Relaxed structures from a DFT study of these cases:
- the reaction O-H* + Ru(tmm)(CO)3 → O-Ru(CO)3(tmm·H)* (Ru(tmm)(CO)3 = tricarbonyl(trimethylenemethane)ruthenium) at a full inhibitor layer of butanethiol (bound by BuSH + OH* → C4H9S* + H2O; 3.3 per nm²), less one molecule per cell, on amorphous HfO2 with 6.7 OH per nm²
- the reaction Ru(tmm)(CO)3 → Ru(tmm)(CO)2* + CO (Ru(tmm)(CO)3 = tricarbonyl(trimethylenemethane)ruthenium) at a full inhibitor layer of butanethiol (bound by BuSH + OH* → C4H9S* + H2O; 3.3 per nm²), less one molecule per cell, on amorphous HfO2 with 6.7 OH per nm²
- tricarbonyl(trimethylenemethane)ruthenium adsorbed on a full inhibitor layer of butanethiol (bound by BuSH + OH* → C4H9S* + H2O; 3.3 per nm²), less one molecule per cell, on amorphous HfO2 with 6.7 OH per nm²
- the reaction [C4H9S]* + Ru(tmm)(CO)3 → [C4H9S]Ru(tmm)(CO)2* + CO (Ru(tmm)(CO)3 = tricarbonyl(trimethylenemethane)ruthenium) at a full inhibitor layer of butanethiol (bound by BuSH + OH* → C4H9S* + H2O; 3.3 per nm²), less one molecule per cell, on amorphous HfO2 with 6.7 OH per nm²
- the reaction [C4H9S]* + Ru(tmm)(CO)3 → [C4H9S]Ru(tmm)(CO)2* + CO (Ru(tmm)(CO)3 = tricarbonyl(trimethylenemethane)ruthenium) at a full inhibitor layer of butanethiol (bound by BuSH + OH* → C4H9S* + H2O; 3.3 per nm²) on amorphous HfO2 with 6.7 OH per nm²
- tricarbonyl(trimethylenemethane)ruthenium adsorbed on a full inhibitor layer of butanethiol (bound by BuSH + OH* → C4H9S* + H2O; 3.3 per nm²) on amorphous HfO2 with 6.7 OH per nm²
- the reaction O-H* + Ru(tmm)(CO)3 → O-Ru(CO)3(tmm·H)* (Ru(tmm)(CO)3 = tricarbonyl(trimethylenemethane)ruthenium) at a full inhibitor layer of butanethiol (bound by BuSH + OH* → C4H9S* + H2O; 3.3 per nm²) on amorphous HfO2 with 6.7 OH per nm²
- the reaction Ru(tmm)(CO)3 → Ru(tmm)(CO)2* + CO (Ru(tmm)(CO)3 = tricarbonyl(trimethylenemethane)ruthenium) at a full inhibitor layer of butanethiol (bound by BuSH + OH* → C4H9S* + H2O; 3.3 per nm²) on amorphous HfO2 with 6.7 OH per nm²

They can include metastable forms and reference structures, such as a clean host or a free molecule. Learned potentials proposed many of the starting structures, and made any amorphous part.

A slab (C19H44Hf28O63RuS3), relaxed in r2SCAN+rVV10 with the first 49 atoms held:
158
Lattice="11.0452 0 0 -0.3012 10.8186 0 0 0 32.5" pbc="T T F"
H 3.936 6.808 6
O 4.147 7.473 6.655
H 0.503 1.544 7.021
H 2.618 3.776 7.005
O 1.034 0.885 7.479
O 1.971 3.436 7.627
H 6.892 8.544 7.691
O 1.544 9.102 7.869
O 9.528 8.735 8.066
Hf 3.057 7.979 8.209
H 4.377 10.627 8.22
O 2.018 6.307 8.3
O 4.565 9.685 8.312
O 6.901 8.257 8.61
Hf -0.088 9.996 8.559
O 10.165 4.413 8.75
Hf 2.333 1.742 8.914
O 4.261 1.958 8.916
Hf 1.026 4.792 8.981
H 6.879 6.044 8.958
O 9.872 0.572 9.287
O 6.962 5.309 9.578
O 7.571 2.533 9.751
Hf 8.725 8.243 9.782
O 1.72 0.124 9.932
Hf 5.617 9.168 10.042
O 1.548 3.061 10.13
Hf 8.717 4.309 10.109
O 3.958 7.954 10.117
Hf 5.618 2.347 10.356
O 9.403 6.454 10.389
O 10.53 9.066 10.431
O 5.564 0.263 10.567
Hf 8.797 1.012 10.78
O 7.66 9.826 10.836
O 0.983 5.385 10.872
O 5.046 4.194 10.951
O 6.887 7.56 10.973
O 9.74 2.813 11.216
Hf 6.206 5.764 11.69
O 1.466 8.172 11.661
Hf 0.733 10.249 11.7
Hf -0.152 6.857 11.828
Hf 0.517 3.438 11.92
O 7.726 4.499 11.956
O 4.279 2.079 12.061
O 6.846 1.814 12.203
Hf 3.387 7.977 12.179
O 5.192 9.052 12.168
O 9.969 0.192 12.26
O 1.007 1.501 12.363
O 4.184 6.154 12.361
O 10.284 5.033 12.618
O 2.801 10.184 12.589
Hf 5.135 0.318 12.679
Hf 7.384 8.716 12.734
Hf 4.023 3.963 12.803
O 9.402 8.122 12.799
O 2.036 4.123 13.184
O 6.845 6.866 13.392
O 6.666 10.448 13.537
Hf 7.387 3.184 13.59
O 5.779 4.388 13.608
O 0.424 9.898 13.71
O 0.394 6.848 13.917
Hf 10.781 1.072 13.996
O 8.842 1.789 14.283
O -0.026 3.141 14.271
O 3.028 8.063 14.264
O 3.794 2.779 14.532
O 4.422 0.171 14.634
Hf 10.276 5.126 14.603
Hf 10.135 8.608 14.75
Hf 2.224 10.092 14.736
O 8.267 4.747 14.817
O 7.893 8.703 14.916
O 6.471 1.923 15.031
H 4.866 7.44 15.05
O 1.577 1.163 15.073
Hf 1.935 3.32 15.147
Hf 7.883 0.245 15.156
Hf 7.492 6.66 15.271
O 9.574 10.531 15.348
O 3.276 5.221 15.388
Hf 1.875 6.837 15.426
O 9.51 6.83 15.606
O 5.442 7.046 15.73
O 0.915 8.616 15.833
O 0.816 5.027 15.87
Hf 4.648 1.718 15.99
H 6.361 3.615 16.635
O 5.41 3.628 16.795
O 2.901 2.678 16.948
Hf 4.497 5.523 16.896
H 9.892 1.983 16.985
H 8.39 3.838 17.085
O 3.024 7.11 17.183
S 3.198 10.367 17.176
S 6.758 0.579 17.413
H 3.217 8.044 17.397
H 3.068 3.314 17.68
H 1.568 0.759 17.843
H 9.619 4.852 17.812
S 6.886 6.257 17.819
H 0.183 2.711 17.884
C 10.282 2.168 17.991
C 8.784 4.181 18.049
H 5.969 9.115 18.039
H 1.173 9.878 18.336
C 1.82 10.758 18.299
H 10.499 1.195 18.433
O 3.597 4.773 18.516
O -0.148 7.28 18.507
C 6.289 10.004 18.585
H 8.319 9.301 18.717
C 9.272 2.956 18.81
C 7.704 4.942 18.795
H 8.411 2.318 19.03
H 2.89 5.245 18.969
H 6.913 4.262 19.12
H 5.47 10.288 19.249
C 7.561 9.744 19.374
C 0.423 7.042 19.469
H 3.318 1.176 19.58
C 2.635 0.323 19.678
H 8.11 5.434 19.683
H 7.974 10.693 19.735
H 9.704 3.243 19.776
H 0.791 4.011 19.886
H 2.928 10.316 20.09
H 6.844 7.893 20.197
H 0.952 1.532 20.254
O 4.087 7.571 20.343
C 1.515 0.681 20.65
H 2.478 3.974 20.608
C 3.048 7.173 20.611
C 7.293 8.822 20.559
C 1.464 4.346 20.666
H 9.29 8.008 20.725
H 0.503 10.666 20.711
Ru 1.302 6.552 21.101
H 9.965 4.983 21.18
H 6.547 9.29 21.211
C 8.557 8.521 21.35
H 9.023 9.439 21.717
C 0.927 4.686 21.947
C 10.683 5.3 21.926
C 2.044 1.018 22.037
H 2.721 1.875 21.996
H 8.354 7.883 22.213
C 0.843 8.076 22.156
H 2.6 0.178 22.46
H 1.236 1.264 22.728
H 2.893 4.929 22.829
C 1.865 5.27 22.854
H 10.269 5.684 22.85
O 0.541 8.917 22.87
H 1.509 5.643 23.806

A slab (C19H44Hf28O63RuS3), relaxed in r2SCAN+rVV10 with the first 49 atoms held:
158
Lattice="11.0452 0 0 -0.3012 10.8186 0 0 0 32.5" pbc="T T F"
H 3.936 6.808 6
O 4.147 7.473 6.655
H 0.503 1.544 7.021
H 2.618 3.776 7.005
O 1.034 0.885 7.479
O 1.971 3.436 7.627
H 6.892 8.544 7.691
O 1.544 9.102 7.869
O 9.528 8.735 8.066
Hf 3.057 7.979 8.209
H 4.377 10.627 8.22
O 2.018 6.307 8.3
O 4.565 9.685 8.312
O 6.901 8.257 8.61
Hf -0.088 9.996 8.559
O 10.165 4.413 8.75
Hf 2.333 1.742 8.914
O 4.261 1.958 8.916
Hf 1.026 4.792 8.981
H 6.879 6.044 8.958
O 9.872 0.572 9.287
O 6.962 5.309 9.578
O 7.571 2.533 9.751
Hf 8.725 8.243 9.782
O 1.72 0.124 9.932
Hf 5.617 9.168 10.042
O 1.548 3.061 10.13
Hf 8.717 4.309 10.109
O 3.958 7.954 10.117
Hf 5.618 2.347 10.356
O 9.403 6.454 10.389
O 10.53 9.066 10.431
O 5.564 0.263 10.567
Hf 8.797 1.012 10.78
O 7.66 9.826 10.836
O 0.983 5.385 10.872
O 5.046 4.194 10.951
O 6.887 7.56 10.973
O 9.74 2.813 11.216
Hf 6.206 5.764 11.69
O 1.466 8.172 11.661
Hf 0.733 10.249 11.7
Hf -0.152 6.857 11.828
Hf 0.517 3.438 11.92
O 7.726 4.499 11.956
O 4.279 2.079 12.061
O 6.846 1.814 12.203
Hf 3.387 7.977 12.179
O 5.192 9.052 12.168
O 9.965 0.19 12.263
O 1.004 1.5 12.358
O 4.179 6.151 12.359
O 10.279 5.031 12.608
O 2.802 10.187 12.589
Hf 5.13 0.315 12.682
Hf 7.377 8.717 12.735
Hf 4.026 3.96 12.806
O 9.396 8.118 12.796
O 2.041 4.13 13.184
O 6.822 6.87 13.396
O 6.66 10.449 13.539
Hf 7.382 3.181 13.596
O 5.777 4.39 13.618
O 0.425 9.899 13.71
O 0.399 6.843 13.904
Hf 10.777 1.074 13.994
O 8.84 1.798 14.288
O -0.026 3.144 14.263
O 3.041 8.07 14.265
O 3.793 2.761 14.536
O 4.423 0.149 14.648
Hf 10.279 5.126 14.59
Hf 10.132 8.611 14.739
Hf 2.224 10.084 14.74
O 8.278 4.742 14.819
O 7.895 8.706 14.915
O 6.463 1.921 15.045
O 1.575 1.167 15.058
Hf 1.935 3.321 15.14
Hf 7.879 0.253 15.156
H 4.884 7.514 15.176
Hf 7.5 6.661 15.267
O 3.294 5.212 15.405
Hf 1.892 6.823 15.408
O 9.577 10.535 15.351
O 9.518 6.833 15.599
O 5.471 7.076 15.819
O 0.91 8.594 15.816
O 0.818 5.028 15.857
Hf 4.63 1.699 16.004
H 6.325 3.566 16.675
O 5.371 3.581 16.813
O 2.878 2.713 16.937
Hf 4.528 5.505 16.911
H 8.11 3.873 17.173
O 3.016 7.099 17.165
S 3.062 10.424 17.226
H 1.171 0.539 17.405
S 6.762 0.454 17.424
H 3.128 8.022 17.457
H 5.632 9.023 17.608
H 10.371 3.048 17.737
H 3.019 3.247 17.737
S 7.055 5.97 17.743
H 9.908 5.487 17.9
C 1.841 0.08 18.134
C 8.03 4.458 18.096
H 0.734 8.911 18.124
C 6.286 9.634 18.233
H 7.275 9.171 18.251
H 9.943 10.561 18.544
H 1.122 4.559 18.575
C 9.427 4.785 18.59
O 3.738 4.923 18.647
C 10.285 3.53 18.721
H 2.137 0.85 18.847
H 7.472 3.871 18.829
C 0.859 9.733 18.833
H 3.065 5.474 19.055
H 1.252 2.969 19.335
C 0.626 3.859 19.252
H 9.594 8.19 19.266
O 4.306 1.987 19.417
H 9.788 2.802 19.37
C 10.534 10.145 19.37
H 9.364 5.299 19.556
C 5.721 9.763 19.636
H 4.772 10.303 19.586
H 4.811 7.816 19.665
H 1.489 9.365 19.652
C 9.778 8.981 20
H 10.948 0.136 20.1
H 0.566 4.324 20.24
C 4.916 2.31 20.329
H 5.759 5.25 20.301
H 6.435 7.844 20.316
C 5.495 8.406 20.29
H 6.401 10.364 20.25
H 8.812 9.301 20.397
H 10.347 8.541 20.824
H 7.418 5.152 21.102
C 6.354 4.952 21.157
O 8.523 1.538 21.305
C 7.516 2.04 21.518
H 3.746 4.78 21.587
C 4.924 8.541 21.695
H 3.978 9.089 21.681
Ru 5.845 2.891 21.89
H 4.742 7.567 22.151
H 5.611 9.091 22.344
C 4.363 4.484 22.427
C 5.733 4.895 22.442
C 5.17 1.535 23.056
H 3.855 4.319 23.369
C 6.529 4.32 23.482
H 7.597 4.501 23.48
O 4.752 0.754 23.781
H 6.077 4.149 24.451

A slab (C19H44Hf28O63RuS3), relaxed in r2SCAN+rVV10 with the first 49 atoms held:
158
Lattice="11.0452 0 0 -0.3012 10.8186 0 0 0 32.5" pbc="T T F"
H 3.936 6.808 6
O 4.147 7.473 6.655
H 0.503 1.544 7.021
H 2.618 3.776 7.005
O 1.034 0.885 7.479
O 1.971 3.436 7.627
H 6.892 8.544 7.691
O 1.544 9.102 7.869
O 9.528 8.735 8.066
Hf 3.057 7.979 8.209
H 4.377 10.627 8.22
O 2.018 6.307 8.3
O 4.565 9.685 8.312
O 6.901 8.257 8.61
Hf -0.088 9.996 8.559
O 10.165 4.413 8.75
Hf 2.333 1.742 8.914
O 4.261 1.958 8.916
Hf 1.026 4.792 8.981
H 6.879 6.044 8.958
O 9.872 0.572 9.287
O 6.962 5.309 9.578
O 7.571 2.533 9.751
Hf 8.725 8.243 9.782
O 1.72 0.124 9.932
Hf 5.617 9.168 10.042
O 1.548 3.061 10.13
Hf 8.717 4.309 10.109
O 3.958 7.954 10.117
Hf 5.618 2.347 10.356
O 9.403 6.454 10.389
O 10.53 9.066 10.431
O 5.564 0.263 10.567
Hf 8.797 1.012 10.78
O 7.66 9.826 10.836
O 0.983 5.385 10.872
O 5.046 4.194 10.951
O 6.887 7.56 10.973
O 9.74 2.813 11.216
Hf 6.206 5.764 11.69
O 1.466 8.172 11.661
Hf 0.733 10.249 11.7
Hf -0.152 6.857 11.828
Hf 0.517 3.438 11.92
O 7.726 4.499 11.956
O 4.279 2.079 12.061
O 6.846 1.814 12.203
Hf 3.387 7.977 12.179
O 5.192 9.052 12.168
O 9.965 0.19 12.263
O 1.003 1.5 12.358
O 4.179 6.151 12.359
O 10.279 5.03 12.608
O 2.802 10.187 12.588
Hf 5.129 0.315 12.682
Hf 7.377 8.717 12.734
Hf 4.026 3.96 12.806
O 9.396 8.118 12.796
O 2.041 4.129 13.183
O 6.821 6.87 13.396
O 6.66 10.449 13.539
Hf 7.382 3.182 13.596
O 5.777 4.39 13.619
O 0.425 9.899 13.709
O 0.399 6.843 13.903
Hf 10.777 1.074 13.993
O 8.84 1.798 14.289
O -0.026 3.144 14.263
O 3.042 8.07 14.264
O 3.793 2.761 14.536
O 4.423 0.148 14.647
Hf 10.28 5.126 14.59
Hf 10.133 8.612 14.739
Hf 2.224 10.084 14.741
O 8.278 4.742 14.818
O 7.895 8.706 14.915
O 6.463 1.921 15.045
O 1.575 1.167 15.058
Hf 1.935 3.321 15.14
Hf 7.879 0.252 15.156
H 4.885 7.518 15.178
Hf 7.5 6.662 15.267
O 3.295 5.212 15.404
Hf 1.893 6.823 15.408
O 9.577 10.535 15.352
O 9.518 6.833 15.599
O 5.471 7.078 15.821
O 0.911 8.594 15.816
O 0.819 5.028 15.856
Hf 4.629 1.699 16.004
H 6.324 3.561 16.683
O 5.369 3.578 16.817
O 2.877 2.712 16.937
Hf 4.529 5.505 16.909
H 8.111 3.872 17.168
O 3.016 7.1 17.163
S 3.061 10.424 17.228
H 1.163 0.526 17.389
S 6.761 0.456 17.423
H 3.129 8.023 17.455
H 5.629 9.026 17.619
H 10.372 3.042 17.743
H 3.019 3.247 17.736
S 7.056 5.968 17.742
H 9.908 5.484 17.893
C 1.833 0.078 18.126
C 8.031 4.455 18.092
H 0.747 8.901 18.138
H 7.28 9.171 18.241
C 6.291 9.637 18.236
H 9.933 10.53 18.507
H 1.123 4.56 18.559
C 9.428 4.784 18.586
O 3.738 4.924 18.644
C 10.288 3.532 18.723
H 2.121 0.858 18.831
H 7.474 3.866 18.825
C 0.856 9.735 18.835
H 3.063 5.473 19.05
C 0.63 3.869 19.246
H 1.258 2.982 19.34
H 9.604 8.176 19.29
C 10.521 10.143 19.349
O 4.291 1.988 19.443
H 9.795 2.808 19.38
H 9.365 5.302 19.55
C 5.746 9.77 19.644
H 4.793 10.306 19.605
H 4.84 7.821 19.707
H 1.48 9.387 19.667
C 9.773 8.989 20.004
H 10.919 0.155 20.058
H 0.571 4.347 20.228
H 6.432 10.378 20.245
C 4.911 2.313 20.348
H 5.745 5.25 20.302
H 6.478 7.857 20.32
C 5.537 8.416 20.312
H 8.8 9.309 20.384
H 10.338 8.578 20.844
C 6.353 4.957 21.15
H 7.416 5.157 21.077
O 8.534 1.549 21.305
C 7.524 2.048 21.516
H 3.751 4.785 21.623
C 4.998 8.561 21.729
H 4.05 9.104 21.734
Ru 5.856 2.899 21.898
H 4.833 7.589 22.197
C 5.753 4.903 22.445
H 5.698 9.119 22.356
C 4.383 4.492 22.452
C 5.195 1.546 23.075
H 3.891 4.325 23.402
C 6.566 4.333 23.473
H 7.633 4.514 23.452
O 4.783 0.768 23.806
H 6.13 4.163 24.45

A slab (C12H38Hf28O60S3), relaxed in r2SCAN+rVV10 with the first 49 atoms held:
141
Lattice="11.0452 0 0 -0.3012 10.8186 0 0 0 30" pbc="T T F"
H 3.936 6.808 6
O 4.147 7.473 6.655
H 0.503 1.544 7.021
H 2.618 3.776 7.005
O 1.034 0.885 7.479
O 1.971 3.436 7.627
H 6.892 8.544 7.691
O 1.544 9.102 7.87
O 9.528 8.735 8.066
Hf 3.057 7.979 8.209
H 4.377 10.627 8.22
O 2.018 6.307 8.3
O 4.565 9.685 8.312
O 6.901 8.257 8.61
Hf -0.088 9.996 8.559
O 10.165 4.413 8.75
Hf 2.333 1.742 8.914
O 4.261 1.958 8.916
Hf 1.026 4.792 8.981
H 6.879 6.044 8.958
O 9.872 0.572 9.287
O 6.962 5.309 9.578
O 7.571 2.533 9.751
Hf 8.725 8.243 9.782
O 1.72 0.124 9.932
Hf 5.617 9.168 10.042
O 1.548 3.061 10.13
Hf 8.717 4.309 10.109
O 3.958 7.954 10.117
Hf 5.618 2.347 10.356
O 9.403 6.454 10.389
O 10.53 9.066 10.431
O 5.564 0.263 10.567
Hf 8.797 1.012 10.78
O 7.66 9.826 10.836
O 0.983 5.385 10.872
O 5.046 4.194 10.951
O 6.887 7.56 10.973
O 9.74 2.813 11.216
Hf 6.206 5.764 11.69
O 1.466 8.172 11.661
Hf 0.733 10.249 11.7
Hf -0.152 6.857 11.828
Hf 0.517 3.438 11.92
O 7.726 4.499 11.956
O 4.279 2.079 12.061
O 6.846 1.814 12.203
Hf 3.387 7.977 12.179
O 5.192 9.052 12.168
O 9.966 0.191 12.263
O 1.004 1.5 12.361
O 4.18 6.152 12.361
O 10.279 5.03 12.611
O 2.801 10.187 12.59
Hf 5.131 0.317 12.682
Hf 7.377 8.716 12.735
Hf 4.024 3.962 12.804
O 9.397 8.119 12.797
O 2.038 4.13 13.185
O 6.825 6.868 13.397
O 6.662 10.449 13.537
Hf 7.383 3.183 13.594
O 5.776 4.389 13.614
O 0.424 9.899 13.71
O 0.397 6.843 13.907
Hf 10.777 1.073 13.995
O 8.84 1.796 14.286
O -0.027 3.143 14.267
O 3.04 8.069 14.265
O 3.788 2.761 14.528
O 4.423 0.146 14.647
Hf 10.278 5.125 14.593
Hf 10.131 8.611 14.739
Hf 2.224 10.084 14.74
O 8.275 4.741 14.826
O 7.894 8.707 14.915
O 6.462 1.919 15.033
O 1.574 1.164 15.064
Hf 1.935 3.319 15.143
Hf 7.878 0.253 15.154
H 4.88 7.514 15.162
Hf 7.496 6.663 15.271
O 3.294 5.212 15.399
Hf 1.891 6.821 15.409
O 9.576 10.534 15.352
O 9.515 6.834 15.602
O 5.465 7.08 15.809
O 0.913 8.597 15.816
O 0.818 5.027 15.859
Hf 4.631 1.705 15.994
H 6.327 3.577 16.634
O 5.375 3.59 16.782
O 2.887 2.702 16.944
Hf 4.52 5.509 16.911
H 8.067 3.884 17.211
O 3.016 7.1 17.168
S 3.079 10.433 17.23
S 6.759 0.48 17.424
H 1.205 0.575 17.461
H 3.133 8.024 17.453
H 5.6 9.066 17.63
H 3.044 3.301 17.701
H 10.275 3.013 17.802
S 7.029 5.995 17.756
H 9.881 5.472 17.925
C 7.986 4.478 18.128
H 0.792 8.91 18.091
C 1.875 0.082 18.168
H 7.238 9.196 18.285
C 6.257 9.676 18.253
H 9.973 10.524 18.521
H 1.069 4.512 18.567
O 3.684 4.827 18.581
C 9.385 4.791 18.625
C 10.219 3.523 18.774
C 0.891 9.712 18.825
H 2.184 0.825 18.905
H 7.417 3.902 18.86
H 3.046 5.322 19.097
H 9.652 8.117 19.109
C 0.576 3.835 19.268
C 10.547 10.079 19.343
H 1.188 2.936 19.354
H 9.717 2.823 19.451
H 9.327 5.318 19.583
H 4.631 7.958 19.596
H 1.51 9.329 19.645
C 5.677 9.832 19.647
H 4.775 10.451 19.588
C 9.799 8.869 19.89
H 10.928 0.034 20.116
H 0.546 4.32 20.248
H 6.222 7.856 20.318
C 5.326 8.484 20.265
H 8.815 9.142 20.277
H 6.388 10.369 20.285
H 10.356 8.395 20.702
C 4.697 8.626 21.643
H 3.784 9.225 21.594
H 4.439 7.656 22.07
H 5.38 9.125 22.335

A slab (C12H38Hf28O60S3), relaxed in r2SCAN+rVV10 with the first 49 atoms held:
141
Lattice="11.0452 0 0 -0.3012 10.8186 0 0 0 30" pbc="T T F"
H 3.936 6.808 6
O 4.147 7.473 6.655
H 0.503 1.544 7.021
H 2.618 3.776 7.005
O 1.034 0.885 7.479
O 1.971 3.436 7.627
H 6.892 8.544 7.691
O 1.544 9.102 7.87
O 9.528 8.735 8.066
Hf 3.057 7.979 8.209
H 4.377 10.627 8.22
O 2.018 6.307 8.3
O 4.565 9.685 8.312
O 6.901 8.257 8.61
Hf -0.088 9.996 8.559
O 10.165 4.413 8.75
Hf 2.333 1.742 8.914
O 4.261 1.958 8.916
Hf 1.026 4.792 8.981
H 6.879 6.044 8.958
O 9.872 0.572 9.287
O 6.962 5.309 9.578
O 7.571 2.533 9.751
Hf 8.725 8.243 9.782
O 1.72 0.124 9.932
Hf 5.617 9.168 10.042
O 1.548 3.061 10.13
Hf 8.717 4.309 10.109
O 3.958 7.954 10.117
Hf 5.618 2.347 10.356
O 9.403 6.454 10.389
O 10.53 9.066 10.431
O 5.564 0.263 10.567
Hf 8.797 1.012 10.78
O 7.66 9.826 10.836
O 0.983 5.385 10.872
O 5.046 4.194 10.951
O 6.887 7.56 10.973
O 9.74 2.813 11.216
Hf 6.206 5.764 11.69
O 1.466 8.172 11.661
Hf 0.733 10.249 11.7
Hf -0.152 6.857 11.828
Hf 0.517 3.438 11.92
O 7.726 4.499 11.956
O 4.279 2.079 12.061
O 6.846 1.814 12.203
Hf 3.387 7.977 12.179
O 5.192 9.052 12.168
O 9.967 0.19 12.262
O 1.005 1.501 12.361
O 4.179 6.152 12.359
O 10.279 5.03 12.611
O 2.801 10.187 12.589
Hf 5.131 0.316 12.682
Hf 7.377 8.715 12.735
Hf 4.024 3.961 12.804
O 9.397 8.118 12.797
O 2.038 4.129 13.184
O 6.825 6.869 13.397
O 6.662 10.448 13.538
Hf 7.384 3.183 13.594
O 5.777 4.389 13.614
O 0.425 9.899 13.71
O 0.397 6.844 13.907
Hf 10.778 1.074 13.995
O 8.841 1.797 14.287
O -0.026 3.143 14.267
O 3.04 8.069 14.265
O 3.789 2.761 14.527
O 4.423 0.145 14.646
Hf 10.278 5.125 14.594
Hf 10.132 8.61 14.739
Hf 2.224 10.084 14.741
O 8.275 4.74 14.827
O 7.894 8.706 14.915
O 6.463 1.919 15.032
O 1.574 1.165 15.063
Hf 1.936 3.319 15.144
Hf 7.879 0.253 15.155
H 4.88 7.511 15.159
Hf 7.496 6.663 15.271
O 3.294 5.212 15.398
Hf 1.892 6.821 15.409
O 9.577 10.534 15.352
O 9.516 6.834 15.602
O 5.464 7.079 15.808
O 0.913 8.596 15.817
O 0.818 5.027 15.859
Hf 4.633 1.704 15.993
H 6.328 3.579 16.633
O 5.377 3.589 16.782
O 2.889 2.703 16.943
Hf 4.52 5.508 16.911
H 8.068 3.882 17.223
O 3.015 7.097 17.169
S 3.078 10.433 17.23
S 6.762 0.48 17.425
H 1.206 0.582 17.458
H 3.13 8.021 17.457
H 5.603 9.064 17.623
H 3.045 3.297 17.705
H 10.277 3.023 17.812
S 7.028 5.996 17.754
H 9.877 5.483 17.929
C 7.987 4.482 18.136
H 0.77 8.924 18.095
C 1.874 0.089 18.166
C 6.263 9.67 18.245
H 7.244 9.19 18.267
H 9.969 10.546 18.543
H 1.068 4.534 18.563
O 3.688 4.827 18.582
C 9.385 4.801 18.632
C 10.224 3.537 18.782
C 0.886 9.725 18.829
H 2.186 0.832 18.902
H 7.417 3.911 18.871
H 3.053 5.321 19.103
H 9.632 8.153 19.177
H 1.199 2.959 19.348
C 0.583 3.856 19.268
C 10.553 10.109 19.363
H 9.728 2.838 19.465
H 9.325 5.331 19.589
H 4.659 7.935 19.591
H 1.51 9.334 19.642
C 5.695 9.814 19.645
H 4.788 10.426 19.599
C 9.804 8.915 19.943
H 10.953 0.076 20.121
H 0.558 4.34 20.248
H 6.26 7.835 20.289
C 5.36 8.458 20.255
H 8.832 9.206 20.347
H 6.408 10.351 20.28
H 10.374 8.447 20.75
C 4.75 8.579 21.644
H 3.833 9.172 21.616
H 4.504 7.6 22.059
H 5.439 9.071 22.334

A slab (C12H38Hf28O60S3), relaxed in r2SCAN+rVV10 with the first 49 atoms held:
141
Lattice="11.0452 0 0 -0.3012 10.8186 0 0 0 30" pbc="T T F"
H 3.936 6.808 6
O 4.147 7.473 6.655
H 0.503 1.544 7.021
H 2.618 3.776 7.005
O 1.034 0.885 7.479
O 1.971 3.436 7.627
H 6.892 8.544 7.691
O 1.544 9.102 7.87
O 9.528 8.735 8.066
Hf 3.057 7.979 8.209
H 4.377 10.627 8.22
O 2.018 6.307 8.3
O 4.565 9.685 8.312
O 6.901 8.257 8.61
Hf -0.088 9.996 8.559
O 10.165 4.413 8.75
Hf 2.333 1.742 8.914
O 4.261 1.958 8.916
Hf 1.026 4.792 8.981
H 6.879 6.044 8.958
O 9.872 0.572 9.287
O 6.962 5.309 9.578
O 7.571 2.533 9.751
Hf 8.725 8.243 9.782
O 1.72 0.124 9.932
Hf 5.617 9.168 10.042
O 1.548 3.061 10.13
Hf 8.717 4.309 10.109
O 3.958 7.954 10.117
Hf 5.618 2.347 10.356
O 9.403 6.454 10.389
O 10.53 9.066 10.431
O 5.564 0.263 10.567
Hf 8.797 1.012 10.78
O 7.66 9.826 10.836
O 0.983 5.385 10.872
O 5.046 4.194 10.951
O 6.887 7.56 10.973
O 9.74 2.813 11.216
Hf 6.206 5.764 11.69
O 1.466 8.172 11.661
Hf 0.733 10.249 11.7
Hf -0.152 6.857 11.828
Hf 0.517 3.438 11.92
O 7.726 4.499 11.956
O 4.279 2.079 12.061
O 6.846 1.814 12.203
Hf 3.387 7.977 12.179
O 5.192 9.052 12.168
O 9.965 0.19 12.263
O 1.003 1.501 12.36
O 4.178 6.151 12.36
O 10.279 5.03 12.609
O 2.801 10.188 12.589
Hf 5.131 0.316 12.682
Hf 7.375 8.715 12.736
Hf 4.024 3.962 12.805
O 9.394 8.116 12.796
O 2.039 4.126 13.185
O 6.82 6.869 13.399
O 6.661 10.449 13.538
Hf 7.381 3.183 13.598
O 5.776 4.389 13.616
O 0.423 9.898 13.708
O 0.398 6.845 13.903
Hf 10.775 1.073 13.995
O 8.839 1.796 14.289
O -0.027 3.142 14.269
O 3.044 8.069 14.262
O 3.791 2.761 14.533
O 4.423 0.145 14.647
Hf 10.282 5.126 14.59
Hf 10.131 8.61 14.736
Hf 2.223 10.084 14.739
O 8.279 4.742 14.821
O 7.893 8.704 14.916
O 6.46 1.92 15.039
O 1.573 1.161 15.062
Hf 1.934 3.314 15.146
Hf 7.877 0.252 15.156
H 4.888 7.511 15.187
Hf 7.497 6.658 15.272
O 3.305 5.208 15.399
Hf 1.898 6.822 15.404
O 9.576 10.533 15.351
O 9.517 6.834 15.598
O 0.83 5.033 15.846
O 5.472 7.069 15.83
O 0.914 8.594 15.812
Hf 4.629 1.701 15.997
O 5.362 3.571 16.829
H 6.323 3.56 16.753
O 2.87 2.688 16.945
Hf 4.514 5.495 16.918
H 8.102 3.855 17.218
O 3.022 7.105 17.161
S 3.085 10.417 17.225
S 6.766 0.474 17.43
H 3.153 8.033 17.431
H 1.161 0.443 17.488
H 10.414 3.144 17.542
H 5.617 9.056 17.615
H 3.018 3.295 17.698
H 9.884 5.588 17.728
S 7.054 5.969 17.758
C 8.082 4.489 18.112
H 0.895 8.789 18.089
C 6.269 9.662 18.246
C 1.57 10.812 18.184
H 7.252 9.185 18.275
C 10.446 3.662 18.512
C 9.513 4.871 18.466
H 0.429 4.025 18.618
O 3.586 4.831 18.553
H 10.028 10.354 18.685
C 0.979 9.574 18.843
H 2.148 0.756 18.916
H 7.589 3.937 18.914
H 2.921 5.366 18.992
H 9.793 7.89 18.966
H 9.523 5.387 19.432
C 10.638 9.83 19.431
H 9.164 2.181 19.466
C 10.125 2.675 19.624
H 4.61 7.942 19.554
H 1.657 9.203 19.622
C 5.686 9.798 19.64
H 4.79 10.427 19.591
H 10.885 1.895 19.681
C 9.938 8.538 19.835
C 5.32 8.44 20.228
H 6.207 7.799 20.256
H 8.956 8.729 20.273
H 6.4 10.314 20.292
H 10.712 10.501 20.294
H 10.09 3.18 20.593
H 10.526 7.979 20.569
C 4.709 8.556 21.617
H 3.8 9.161 21.595
H 4.451 7.577 22.022
H 5.405 9.031 22.311
